Relaxed surfaces of Mn3Ga (P63/mmc)

Miller indices refer to the conventional cell with roughly a = 5.1 Å, c = 4.2 Å. A slab's termination, or an adsorbate's site, needn't be the most stable one. Unless it was free, the lattice is the bulk crystal's, which may come from another functional.

A (10-10) slab with OH added as an adsorbate (Ga8HMn24O, net moment 21.6 μB), relaxed in RPBE with the first 16 atoms held:
34
Lattice="4.3515 5.3064 0 -4.3515 5.3064 0 0 0 22.1003" pbc="T T F"
Ga 1.088 2.661 5.871
Ga 1.088 7.967 5.871
Mn -3.264 5.332 6.092
Mn 1.088 5.332 6.092
Mn -1.088 6.527 6.708
Mn 3.264 6.527 6.708
Mn -1.088 3.797 6.75
Mn -1.088 9.103 6.75
Mn -3.264 4.041 8.246
Mn 1.088 4.041 8.246
Mn 1.088 1.455 8.301
Mn 1.088 6.761 8.301
Mn -1.088 5.28 8.949
Mn 3.264 5.28 8.949
Ga -1.088 2.633 9.103
Ga -1.088 7.94 9.103
Ga -3.268 5.403 10.533
Ga 1.09 5.424 10.504
Mn 1.096 2.768 10.655
Mn 1.076 8.085 10.655
Mn 3.255 4.015 11.321
Mn -1.085 6.595 11.269
Mn 3.258 6.613 11.306
Mn -1.084 4.002 11.357
Mn 1.038 4.259 12.84
Mn 1.067 1.499 12.87
Mn -3.267 4.235 12.93
Mn 1.051 6.801 12.975
Mn -1.215 8.02 13.396
Mn -1.042 2.671 13.563
Ga 3.252 5.338 13.662
Ga -1.089 5.429 13.681
O 1.471 8.165 14.475
H 1.175 8.23 15.398

A (10-10) slab with OH added as an adsorbate (Ga8HMn24O, net moment 22 μB), relaxed in RPBE with the first 16 atoms held:
34
Lattice="4.3515 5.3064 0 -4.3515 5.3064 0 0 0 22.1003" pbc="T T F"
Ga 1.088 2.661 5.871
Ga 1.088 7.967 5.871
Mn -3.264 5.332 6.092
Mn 1.088 5.332 6.092
Mn -1.088 6.527 6.708
Mn 3.264 6.527 6.708
Mn -1.088 3.797 6.75
Mn -1.088 9.103 6.75
Mn -3.264 4.041 8.246
Mn 1.088 4.041 8.246
Mn 1.088 1.455 8.301
Mn 1.088 6.761 8.301
Mn -1.088 5.28 8.949
Mn 3.264 5.28 8.949
Ga -1.088 2.633 9.103
Ga -1.088 7.94 9.103
Ga -3.263 5.435 10.508
Ga 1.093 5.423 10.485
Mn 1.104 2.769 10.648
Mn 1.071 8.09 10.648
Mn 3.282 4.004 11.321
Mn -1.09 6.588 11.307
Mn 3.276 6.616 11.342
Mn -1.095 3.985 11.366
Mn 1.088 4.249 12.786
Mn -3.204 4.298 12.856
Mn 1.13 6.862 12.865
Mn 1.145 1.576 13.21
Mn -0.987 8.046 13.435
Mn -1.075 2.733 13.674
Ga 3.231 5.317 13.664
Ga -1.022 5.415 13.72
O 0.405 2.328 14.949
H 0.854 3.098 15.342

A (10-10) slab with OH added as an adsorbate (Ga8HMn24O, net moment 21.6 μB), relaxed in RPBE with the first 16 atoms held:
34
Lattice="4.3515 5.3064 0 -4.3515 5.3064 0 0 0 22.1003" pbc="T T F"
Ga 1.088 2.661 5.871
Ga 1.088 7.967 5.871
Mn -3.264 5.332 6.092
Mn 1.088 5.332 6.092
Mn -1.088 6.527 6.708
Mn 3.264 6.527 6.708
Mn -1.088 3.797 6.75
Mn -1.088 9.103 6.75
Mn -3.264 4.041 8.246
Mn 1.088 4.041 8.246
Mn 1.088 1.455 8.301
Mn 1.088 6.761 8.301
Mn -1.088 5.28 8.949
Mn 3.264 5.28 8.949
Ga -1.088 2.633 9.103
Ga -1.088 7.94 9.103
Ga -3.264 5.414 10.504
Ga 1.088 5.409 10.527
Mn 1.088 8.068 10.649
Mn 1.088 2.781 10.653
Mn -1.099 4.007 11.338
Mn 3.275 4.007 11.338
Mn -1.093 6.602 11.289
Mn 3.268 6.602 11.289
Mn -3.264 4.21 12.847
Mn 1.088 1.408 12.92
Mn 1.088 4.287 12.91
Mn 1.088 6.83 12.886
Mn -1.092 2.691 13.489
Mn -1.083 7.997 13.489
Ga -1.098 5.377 13.681
Ga 3.274 5.377 13.681
O 1.088 2.84 14.394
H 1.088 2.856 15.366
